Relaxed point defects in Zn11Mg3O14 (P3)

Each is one defect in a periodic cell, named by the atoms that it adds and removes. Nearby atoms may have rearranged, and its site needn't be the most stable one. Unless it was free, the lattice is the bulk crystal's, which may come from another functional.

Mg in place of one O atom (Mg10O41Zn33, charge +2), relaxed in r2SCAN+rVV10:
84
Lattice="8.5566 0 -5.1712 -4.2783 7.4102 -5.1712 4.2783 7.4102 5.1712" pbc="T T T"
Mg 5.096 9.202 -8.752
O 4.192 7.525 -8.308
Mg 2.366 6.788 -7.953
Mg 5.472 6.092 -7.71
Mg 3.201 8.87 -6.981
O 2.595 7.191 -5.946
O 1.994 10.129 -5.91
O 3.011 3.904 -5.771
O -0.507 8.045 -5.821
O 7.324 11.175 -5.788
O 6.044 2.876 -5.736
O 5.51 6.13 -5.749
O 7.907 8.169 -5.735
Zn 7.855 3.281 -5.267
Zn 4.825 4.371 -5.247
Zn 1.879 5.407 -5.186
Zn 6.504 9.459 -5.173
Zn 6.083 12.579 -5.241
Zn -1.218 6.332 -5.137
Zn 7.372 6.387 -5.107
Zn 1.244 8.433 -5.061
Zn 4.484 7.654 -5.021
Zn 3.933 10.434 -5.034
O 4.793 4.431 -3.265
O -1.637 9.544 -3.349
O 6.05 12.498 -3.262
O 7.908 3.01 -3.152
O 1.811 5.408 -3.218
O -1.274 6.404 -3.172
O 6.699 9.43 -3.17
O 0.685 11.646 -3.211
O 5.679 1.08 -3.122
O 2.484 2.131 -3.083
O 7.36 6.287 -3.138
O 4.287 7.451 -3.094
O 1.27 8.46 -3.139
O 9.794 8.471 -3.117
O 3.671 10.533 -3.112
O 9.144 11.725 -3.127
Zn 5.885 3.032 -2.771
Zn 3.763 0.7 -2.622
Zn 2.987 3.975 -2.635
Zn 8.551 4.837 -2.566
Zn -0.01 5.019 -2.592
Zn 10.363 10.268 -2.584
Zn 7.335 11.166 -2.579
Zn -1.145 11.272 -2.592
Mg 5.522 6.076 -2.521
Mg 2.477 7.086 -2.481
Zn -0.568 8.124 -2.526
Zn 7.968 8.075 -2.535
Zn 1.834 10.231 -2.498
Zn 4.234 12.301 -2.529
Mg 4.902 9.181 -2.435
O 3.18 3.971 -0.663
O 8.513 4.822 -0.595
O 0.043 4.978 -0.585
O 5.528 6.008 -0.562
O 10.947 7.005 -0.56
O 4.319 12.364 -0.558
O 1.225 13.363 -0.595
O 2.452 7.083 -0.518
O 7.959 8.114 -0.538
O 4.907 9.172 -0.479
O 1.865 10.246 -0.525
O 0.668 1.778 -0.422
Zn 2.742 2.178 -0.177
Zn 5.055 4.188 -0.004
Zn 7.38 6.312 0.025
Zn 9.785 8.492 0.013
Zn 1.891 5.291 0.057
Zn 4.293 7.399 0.134
Zn 1.196 8.495 0.075
Zn 6.748 9.54 0.087
Zn 3.696 10.606 0.116
Zn 0.576 11.595 0.061
O 1.833 5.243 2.028
O 7.38 6.359 2.002
O 4.291 7.412 2.138
O 3.694 10.601 2.111
Mg 5.551 5.983 2.595
Mg 2.423 7.026 2.607
Mg 4.918 9.185 2.689
Zn 4.232 7.298 5.079

Mg in place of one O atom (Mg10O41Zn33, charge +4), loosely relaxed in r2SCAN+rVV10:
84
Lattice="8.5566 0 -5.1712 -4.2783 7.4102 -5.1712 4.2783 7.4102 5.1712" pbc="T T T"
Mg 5.098 9.206 -8.734
O 4.208 7.548 -8.246
Mg 2.373 6.785 -8.071
Mg 5.488 6.081 -7.75
Mg 3.08 8.841 -7.023
O 2.533 7.185 -5.972
O 1.934 10.121 -5.931
O 3.015 3.934 -5.763
O 5.538 6.054 -5.799
O -0.525 8.048 -5.832
O 8.022 8.084 -5.77
O 7.407 11.254 -5.826
O 6.095 2.84 -5.739
Zn 7.891 3.266 -5.258
Zn 4.866 4.267 -5.28
Zn 6.077 12.546 -5.251
Zn 1.781 5.334 -5.178
Zn -1.205 6.341 -5.134
Zn 7.366 6.362 -5.109
Zn 1.185 8.424 -5.039
Zn 7.164 9.575 -5.001
Zn 4.145 6.969 -4.921
Zn 3.345 10.973 -4.925
O 4.782 4.477 -3.291
O -1.634 9.545 -3.319
O 6.044 12.47 -3.275
O 1.814 5.416 -3.229
O -1.253 6.38 -3.177
O 6.713 9.436 -3.171
O 0.731 11.651 -3.228
O 5.679 1.1 -3.121
O 2.485 2.134 -3.103
O 7.914 3.004 -3.085
O 7.347 6.305 -3.15
O 4.267 7.443 -3.121
O 1.284 8.459 -3.137
O 9.806 8.453 -3.107
O 3.642 10.537 -3.139
O 9.148 11.705 -3.129
Zn 5.876 3.068 -2.838
Zn 2.983 3.971 -2.65
Zn 3.76 0.711 -2.627
Zn 8.556 4.86 -2.62
Zn -0.002 4.991 -2.577
Zn -0.564 8.101 -2.564
Zn 10.38 10.253 -2.59
Zn -1.109 11.284 -2.634
Mg 5.535 6.091 -2.489
Zn 7.991 8.056 -2.52
Mg 4.891 9.187 -2.514
Zn 7.342 11.197 -2.548
Zn 4.249 12.314 -2.513
Mg 2.456 7.079 -2.446
Zn 1.804 10.212 -2.448
O 3.121 3.957 -0.679
O 8.513 4.943 -0.651
O 0.044 4.966 -0.575
O 7.968 8.192 -0.551
O 4.903 9.171 -0.553
O 4.267 12.331 -0.571
O 1.252 13.401 -0.605
O 5.544 6.015 -0.546
O 2.518 7.043 -0.508
O 10.964 6.988 -0.494
O 1.852 10.223 -0.5
O 0.679 1.78 -0.403
Zn 2.724 2.166 -0.16
Zn 4.907 4.257 -0.004
Zn 7.37 6.441 0.022
Zn 9.798 8.485 0.011
Zn 1.87 5.293 0.073
Zn 1.308 8.432 0.097
Zn 6.71 9.569 0.079
Zn 3.693 10.57 0.122
Zn 0.674 11.669 0.071
Zn 4.327 7.426 0.167
O 1.851 5.247 2.043
O 7.406 6.358 1.984
O 3.705 10.583 2.105
O 4.302 7.421 2.155
Mg 5.575 6.001 2.588
Mg 2.444 7.019 2.65
Mg 4.935 9.188 2.707
Zn 4.259 7.325 5.05

Mg in place of one O atom (Mg10O41Zn33, charge +3, atomic moments summing to 0.5 μB), loosely relaxed in r2SCAN+rVV10:
84
Lattice="8.5566 0 -5.1712 -4.2783 7.4102 -5.1712 4.2783 7.4102 5.1712" pbc="T T T"
Mg 5.101 9.205 -8.729
O 4.203 7.528 -8.285
Mg 2.374 6.787 -8.001
Mg 5.484 6.078 -7.742
Mg 3.174 8.866 -6.974
O 2.557 7.182 -5.96
O 1.953 10.134 -5.917
O 3.011 3.912 -5.778
O 5.532 6.076 -5.788
O -0.518 8.047 -5.828
O 7.968 8.117 -5.761
O 7.358 11.219 -5.813
O 6.071 2.857 -5.731
Zn 7.879 3.266 -5.257
Zn 4.839 4.315 -5.267
Zn 6.082 12.578 -5.251
Zn 1.836 5.366 -5.191
Zn -1.213 6.336 -5.138
Zn 7.37 6.367 -5.111
Zn 1.209 8.432 -5.053
Zn 6.83 9.512 -5.09
Zn 4.302 7.302 -4.978
Zn 3.611 10.724 -4.979
O 4.796 4.446 -3.28
O -1.628 9.544 -3.343
O 6.048 12.486 -3.275
O 1.814 5.409 -3.23
O -1.257 6.383 -3.178
O 6.697 9.43 -3.172
O 0.704 11.654 -3.217
O 5.688 1.085 -3.115
O 2.487 2.134 -3.093
O 7.914 3.013 -3.121
O 7.351 6.297 -3.148
O 4.276 7.442 -3.092
O 1.277 8.458 -3.141
O 9.797 8.462 -3.106
O 3.648 10.539 -3.103
O 9.144 11.708 -3.132
Zn 5.891 3.037 -2.814
Zn 3.768 0.71 -2.627
Zn 2.992 3.975 -2.645
Zn 8.557 4.851 -2.599
Zn 0 4.995 -2.584
Zn -0.569 8.107 -2.554
Zn 10.37 10.258 -2.579
Zn 7.337 11.178 -2.571
Zn -1.131 11.277 -2.619
Mg 5.53 6.075 -2.499
Mg 2.462 7.078 -2.46
Zn 7.976 8.066 -2.529
Mg 4.89 9.184 -2.478
Zn 1.805 10.223 -2.469
Zn 4.244 12.314 -2.517
O 3.155 3.968 -0.673
O 8.513 4.911 -0.63
O 0.047 4.966 -0.58
O 5.534 6.018 -0.55
O 4.296 12.349 -0.564
O 1.236 13.378 -0.595
O 10.961 7.004 -0.535
O 2.485 7.069 -0.51
O 7.963 8.158 -0.546
O 4.902 9.18 -0.519
O 1.854 10.23 -0.51
O 0.678 1.778 -0.408
Zn 2.726 2.176 -0.178
Zn 4.984 4.223 -0.002
Zn 7.369 6.386 0.034
Zn 9.794 8.485 0.015
Zn 1.884 5.295 0.061
Zn 1.246 8.46 0.096
Zn 6.725 9.555 0.084
Zn 3.69 10.593 0.122
Zn 0.616 11.627 0.063
Zn 4.312 7.424 0.152
O 1.844 5.248 2.031
O 7.394 6.362 2
O 4.3 7.42 2.143
O 3.698 10.586 2.109
Mg 5.562 5.995 2.596
Mg 2.439 7.025 2.625
Mg 4.93 9.185 2.702
Zn 4.248 7.312 5.082

Zn in place of one O atom (Mg9O41Zn34, charge +2), relaxed in r2SCAN+rVV10:
84
Lattice="8.5566 0 -5.1712 -4.2783 7.4102 -5.1712 4.2783 7.4102 5.1712" pbc="T T T"
O 4.232 7.325 -8.474
Mg 5.478 5.994 -7.768
Mg 2.444 7.04 -7.744
Zn 5.56 9.25 -6.397
O 6.018 2.822 -5.823
O 5.49 6.045 -5.796
O 2.494 7.052 -5.779
O -0.575 8.076 -5.779
O 7.941 8.17 -5.788
O 1.875 10.2 -5.781
O 7.361 11.277 -5.776
O 3.045 3.873 -5.673
Zn 7.788 3.368 -5.336
Zn -1.206 6.316 -5.182
Zn 1.255 8.447 -5.162
Zn 3.702 10.473 -5.151
Zn 4.874 4.276 -5.121
Zn 1.824 5.308 -5.133
Zn 7.318 6.406 -5.127
Zn 4.289 7.467 -5.117
Zn 6.073 12.654 -5.133
Zn 7.329 9.664 -4.752
Mg 9.001 1.72 -3.656
O 7.871 3.211 -3.335
O 5.53 1.041 -3.176
O 4.891 4.259 -3.158
O 1.837 5.316 -3.167
O 7.322 6.35 -3.168
O -1.269 6.356 -3.214
O 4.304 7.425 -3.166
O 1.225 8.448 -3.183
O 9.744 8.437 -3.228
O 3.702 10.526 -3.197
O 0.597 11.597 -3.194
O 9.14 11.647 -3.214
O 6.122 12.688 -3.171
O 2.414 2.088 -3.072
O -2.035 9.462 -2.965
O 6.774 9.528 -2.984
Zn 3.695 0.654 -2.629
Zn 6.095 2.823 -2.585
Zn 3.054 3.89 -2.602
Zn 8.54 4.903 -2.611
Zn -0.008 4.97 -2.634
Mg 2.471 7.058 -2.581
Zn -0.588 8.08 -2.625
Zn 1.854 10.222 -2.589
Zn 10.335 10.21 -2.629
Zn -1.225 11.277 -2.609
Zn 4.295 12.296 -2.563
Mg 5.504 6.003 -2.545
Mg 4.915 9.162 -2.513
Zn 7.983 8.042 -2.444
Zn 7.35 11.352 -2.442
O 0.001 5.044 -0.653
O 10.9 7.004 -0.675
O 1.266 13.371 -0.697
O 3.071 3.875 -0.588
O 8.557 4.823 -0.631
O 5.517 5.976 -0.579
O 2.502 7.033 -0.619
O 4.907 9.156 -0.556
O 1.864 10.211 -0.606
O 4.291 12.314 -0.585
O 0.577 1.75 -0.467
O 7.932 8.068 -0.502
Zn 2.528 2.099 -0.22
Zn -0.104 14.582 -0.135
Zn 4.927 4.2 0
Zn 1.838 5.29 -0.007
Zn 7.368 6.261 0.026
Zn 1.302 8.426 -0.028
Zn 9.774 8.463 0.032
Zn 0.695 11.652 -0.01
Zn 4.319 7.396 0.076
Zn 6.728 9.507 0.096
Zn 3.695 10.56 0.067
O 1.82 5.248 1.962
O 7.354 6.292 1.992
O 4.26 7.387 2.063
O 3.658 10.566 2.054
Mg 5.514 5.956 2.516
Mg 2.399 7.019 2.535
Mg 4.853 9.148 2.661

Zn in place of one O atom (Mg9O41Zn34, charge +4), loosely relaxed in r2SCAN+rVV10:
84
Lattice="8.5566 0 -5.1712 -4.2783 7.4102 -5.1712 4.2783 7.4102 5.1712" pbc="T T T"
Mg 4.81 8.987 -8.721
O 4.206 7.236 -8.457
Mg 5.455 5.922 -7.772
Mg 2.423 7.025 -7.722
Zn 5.472 10.84 -6.957
O 7.211 11.27 -5.902
O 6.086 2.81 -5.773
O 5.446 5.973 -5.809
O 2.394 7.021 -5.768
O -0.615 8.063 -5.767
O 7.965 8.13 -5.814
O 1.828 10.174 -5.807
O 3.034 3.86 -5.682
Zn 7.87 3.263 -5.276
Zn 7.257 6.415 -5.231
Zn 4.87 4.18 -5.108
Zn 1.771 5.24 -5.082
Zn -1.231 6.314 -5.125
Zn 1.199 8.434 -5.121
Zn 4.11 7.032 -4.986
Zn 7.173 9.596 -4.956
Zn 6.106 12.758 -5.033
Zn 3.344 10.858 -4.942
O 0.828 11.64 -3.279
O 5.56 1.057 -3.18
O -1.285 6.35 -3.158
O 7.187 6.503 -3.246
O 9.754 8.407 -3.181
O 1.172 8.452 -3.159
O 6.682 9.55 -3.154
O 9.113 11.578 -3.217
O 2.414 2.081 -3.063
O 8.076 3.183 -3.113
O 4.922 4.255 -3.137
O 1.833 5.298 -3.118
O 4.219 7.429 -3.141
O -1.974 9.617 -3.051
O 3.7 10.551 -3.139
O 6.103 12.669 -3.129
Zn 8.387 5.153 -2.845
Zn -0.938 11.335 -2.817
Zn 3.728 0.694 -2.599
Zn 6.145 2.818 -2.606
Zn 3.062 3.868 -2.588
Zn -0.022 4.947 -2.585
Zn -0.675 8.122 -2.614
Zn 10.35 10.186 -2.6
Mg 5.445 6.032 -2.528
Mg 2.387 7.06 -2.507
Zn 7.944 8.174 -2.507
Mg 4.89 9.155 -2.511
Zn 1.867 10.151 -2.504
Zn 7.326 11.292 -2.461
Zn 4.298 12.323 -2.469
O 8.635 4.772 -0.737
O 10.905 7.015 -0.666
O 1.253 13.315 -0.68
O 3.063 3.886 -0.565
O -0.029 4.997 -0.56
O 5.557 6.006 -0.584
O 2.49 7.012 -0.55
O 7.937 8.129 -0.565
O 4.886 9.151 -0.557
O 1.823 10.182 -0.559
O 4.244 12.294 -0.526
O 0.584 1.706 -0.397
Zn 2.531 2.109 -0.157
Zn 4.907 4.244 -0.09
Zn -0.094 14.554 -0.125
Zn 1.818 5.277 0.002
Zn 7.378 6.377 0.003
Zn 1.268 8.399 0.035
Zn 9.772 8.463 0.031
Zn 0.648 11.613 0.012
Zn 4.309 7.403 0.108
Zn 6.691 9.509 0.12
Zn 3.661 10.532 0.115
O 7.437 6.319 1.946
O 1.802 5.175 2.029
O 4.282 7.361 2.09
O 3.668 10.547 2.098
Mg 5.612 6.001 2.537
Mg 2.417 6.996 2.554
Mg 4.863 9.129 2.707

Zn in place of one O atom (Mg9O41Zn34, charge +3, atomic moments summing to 0.7 μB), relaxed in r2SCAN+rVV10:
84
Lattice="8.5566 0 -5.1712 -4.2783 7.4102 -5.1712 4.2783 7.4102 5.1712" pbc="T T T"
Mg 4.814 8.975 -8.74
O 4.206 7.224 -8.483
Mg 5.469 5.937 -7.772
Mg 2.429 7.021 -7.736
Zn 5.325 10.455 -6.697
O 7.209 11.254 -5.875
O 6.097 2.819 -5.761
O 5.477 5.993 -5.806
O 2.434 7.045 -5.778
O -0.62 8.069 -5.77
O 7.947 8.131 -5.796
O 1.819 10.184 -5.798
O 3.05 3.863 -5.698
Zn 7.885 3.275 -5.259
Zn 7.298 6.39 -5.186
Zn 4.881 4.21 -5.116
Zn 1.809 5.264 -5.109
Zn -1.238 6.312 -5.14
Zn 1.198 8.433 -5.133
Zn 6.087 12.74 -5.076
Zn 4.189 7.175 -5.048
Zn 6.946 9.513 -4.975
Zn 3.454 10.682 -4.984
O 5.556 1.055 -3.177
O -1.272 6.355 -3.171
O 7.259 6.434 -3.211
O 4.256 7.433 -3.159
O 9.756 8.448 -3.187
O 1.181 8.453 -3.169
O 0.714 11.64 -3.246
O 9.118 11.599 -3.209
O 6.091 12.672 -3.15
O 2.427 2.096 -3.082
O 8.082 3.159 -3.108
O 4.935 4.256 -3.15
O 1.849 5.312 -3.143
O 6.684 9.533 -3.111
O -1.958 9.588 -3.103
O 3.664 10.56 -3.117
Zn 8.507 5.095 -2.745
Zn -1.083 11.365 -2.742
Zn 3.717 0.7 -2.597
Zn 6.149 2.821 -2.602
Zn 3.077 3.878 -2.601
Zn -0.004 4.958 -2.601
Zn -0.662 8.127 -2.601
Zn 10.354 10.216 -2.587
Mg 5.48 6.025 -2.535
Mg 2.418 7.073 -2.538
Zn 7.957 8.148 -2.508
Mg 4.874 9.167 -2.496
Zn 1.81 10.187 -2.518
Zn 7.324 11.295 -2.484
Zn 4.279 12.338 -2.49
O 8.599 4.804 -0.71
O 10.901 7.022 -0.676
O 1.247 13.296 -0.681
O 3.068 3.892 -0.597
O -0.004 4.992 -0.59
O 5.54 6.007 -0.581
O 2.487 7.059 -0.582
O 7.934 8.111 -0.557
O 1.827 10.205 -0.567
O 4.885 9.166 -0.546
O 4.269 12.312 -0.535
O 0.589 1.708 -0.407
Zn -0.093 14.552 -0.152
Zn 2.555 2.129 -0.082
Zn 4.908 4.239 -0.05
Zn 1.844 5.308 -0.022
Zn 7.381 6.335 0.004
Zn 1.245 8.434 0.021
Zn 9.767 8.469 0.032
Zn 0.593 11.586 0.007
Zn 4.306 7.411 0.102
Zn 6.701 9.512 0.108
Zn 3.657 10.554 0.104
O 1.832 5.271 1.967
O 7.402 6.331 1.958
O 4.293 7.393 2.088
O 3.673 10.558 2.089
Mg 5.577 5.988 2.534
Mg 2.425 7.049 2.54
Mg 4.885 9.154 2.707
